Relaxed surfaces of ZrS (P4/nmm)

Miller indices refer to the conventional cell with roughly a = 3.6 Å, c = 5.6 Å. A slab's termination, or an adsorbate's site, needn't be the most stable one. Unless it was free, the lattice is the bulk crystal's, which may come from another functional.

A (001) slab (6 S and 6 Zr atoms), relaxed in r2SCAN:
12
Lattice="3.6019 0 0 0 3.6019 0 0 0 29.3961" pbc="T T F"
S 2.701 2.701 7.462
Zr 0.9 0.9 8.172
Zr 2.701 2.701 10.183
S 0.9 0.9 10.764
S 2.701 2.701 13.033
Zr 0.9 0.9 13.679
Zr 2.701 2.701 15.717
S 0.9 0.9 16.363
S 2.701 2.701 18.632
Zr 0.9 0.9 19.213
Zr 2.701 2.701 21.224
S 0.9 0.9 21.934

A (110) slab (12 S and 12 Zr atoms), relaxed in r2SCAN:
24
Lattice="5.0938 0 0 0 5.5524 0 0 0 27.7345" pbc="T T F"
S 2.547 1.492 7.269
S 0 4.06 7.269
Zr 0 1.104 7.721
Zr 2.547 4.449 7.721
Zr 2.547 1.078 9.987
Zr 0 4.475 9.987
S 0 1.701 10.107
S 2.547 3.852 10.107
Zr 0 1.024 12.598
S 2.547 1.639 12.597
S 0 3.913 12.597
Zr 2.547 4.528 12.598
Zr 2.547 1.024 15.136
S 0 1.639 15.137
S 2.547 3.913 15.137
Zr 0 4.528 15.136
S 2.547 1.701 17.628
S 0 3.852 17.628
Zr 0 1.078 17.748
Zr 2.547 4.475 17.748
Zr 2.547 1.104 20.014
Zr 0 4.449 20.014
S 0 1.492 20.465
S 2.547 4.06 20.465

A (113) slab (14 S and 14 Zr atoms), relaxed in r2SCAN:
28
Lattice="5.0938 0 0 2.5469 9.4451 0 0 0 26.6459" pbc="T T F"
S 5.094 1.662 7.568
Zr 2.547 1.605 8.196
S 5.094 8.696 8.984
Zr 2.547 9.236 9.502
Zr 5.094 2.754 9.947
S 2.547 3.275 10.064
S 2.547 6.78 10.518
Zr 5.094 7.143 11.009
Zr 2.547 0.844 11.25
S 5.094 1.026 11.779
S 5.094 4.691 11.821
Zr 2.547 4.979 12.429
Zr 2.547 8.03 12.882
S 5.094 8.45 13.188
S 2.547 2.546 13.458
Zr 5.094 2.966 13.764
Zr 5.094 6.017 14.217
S 2.547 6.305 14.825
S 5.094 0.525 14.867
Zr 2.547 0.707 15.396
Zr 2.547 3.853 15.637
S 5.094 4.216 16.128
S 5.094 7.72 16.582
Zr 2.547 8.242 16.699
Zr 5.094 1.76 17.144
S 2.547 2.3 17.661
Zr 5.094 9.391 18.45
S 2.547 9.334 19.078

A (111) slab (14 S and 14 Zr atoms), relaxed in r2SCAN:
28
Lattice="5.0938 0 0 2.5469 6.1087 0 0 0 30.2621" pbc="T T F"
S 5.094 3.527 7.403
Zr 2.547 3.752 7.957
S 5.094 0.048 8.712
Zr 5.094 5.611 8.955
S 2.547 2.061 9.741
Zr 5.094 2.602 9.968
Zr 2.547 4.552 10.914
S 5.094 4.936 11.337
S 5.094 0.963 12.06
Zr 2.547 1.459 12.259
Zr 5.094 3.271 13.334
S 2.547 3.83 13.495
S 5.094 5.974 14.393
Zr 5.094 0.422 14.622
Zr 2.547 2.238 15.641
S 5.094 2.795 15.869
S 2.547 4.939 16.767
Zr 5.094 5.499 16.928
Zr 5.094 1.201 18.003
S 2.547 1.698 18.202
S 5.094 3.833 18.925
Zr 2.547 4.217 19.348
Zr 2.547 0.058 20.294
S 5.094 0.599 20.521
Zr 5.094 3.158 21.307
S 2.547 2.613 21.55
Zr 2.547 5.017 22.305
S 5.094 5.242 22.859

A (112) slab (14 S and 14 Zr atoms), relaxed in r2SCAN:
28
Lattice="5.0938 0 0 0 7.535 0 0 0 28.4856" pbc="T T F"
S 0 2.481 7.54
Zr 2.547 2.543 8.146
S 2.547 0.407 9.379
Zr 0 4.035 9.645
S 2.547 4.567 9.615
Zr 0 0.976 9.78
Zr 2.547 2.405 11.231
S 0 6.27 11.163
Zr 2.547 6.627 11.579
S 0 2.668 11.748
S 2.547 4.479 13.08
Zr 0 0.462 13.168
Zr 0 4.917 13.433
S 2.547 0.947 13.45
S 0 2.719 15.035
Zr 2.547 6.283 15.053
Zr 2.547 3.203 15.318
S 0 6.721 15.406
S 2.547 0.997 16.737
Zr 0 4.574 16.907
Zr 0 1.261 17.254
S 2.547 4.93 17.323
Zr 2.547 2.689 18.706
Zr 2.547 7.165 18.841
S 0 6.634 18.871
S 0 3.258 19.107
Zr 0 1.122 20.34
S 2.547 1.185 20.945

A (103) slab (14 S and 14 Zr atoms), relaxed in r2SCAN:
28
Lattice="3.6019 0 0 0 12.1486 0 0 0 28.6277" pbc="T T F"
S 0.9 1.444 8.092
Zr 2.701 12.042 9.079
S 0.9 10.101 9.151
Zr 0.9 2.296 10.451
S 0.9 6.828 10.548
Zr 2.701 8.697 10.513
S 2.701 0.894 11.406
Zr 0.9 11.247 11.599
Zr 2.701 5.585 11.936
S 0.9 3.792 12.52
S 2.701 9.821 12.884
Zr 0.9 7.927 13.061
Zr 2.701 2.299 13.693
S 0.9 0.41 14.274
S 2.701 6.537 14.354
Zr 0.9 4.648 14.935
Zr 2.701 11.169 15.567
S 0.9 9.275 15.743
S 2.701 3.155 16.108
Zr 0.9 1.362 16.692
Zr 2.701 7.849 17.029
S 0.9 6.053 17.221
S 2.701 0.119 18.08
Zr 0.9 10.399 18.115
Zr 2.701 4.651 18.176
Zr 0.9 7.054 19.549
S 2.701 8.995 19.476
S 2.701 5.503 20.536
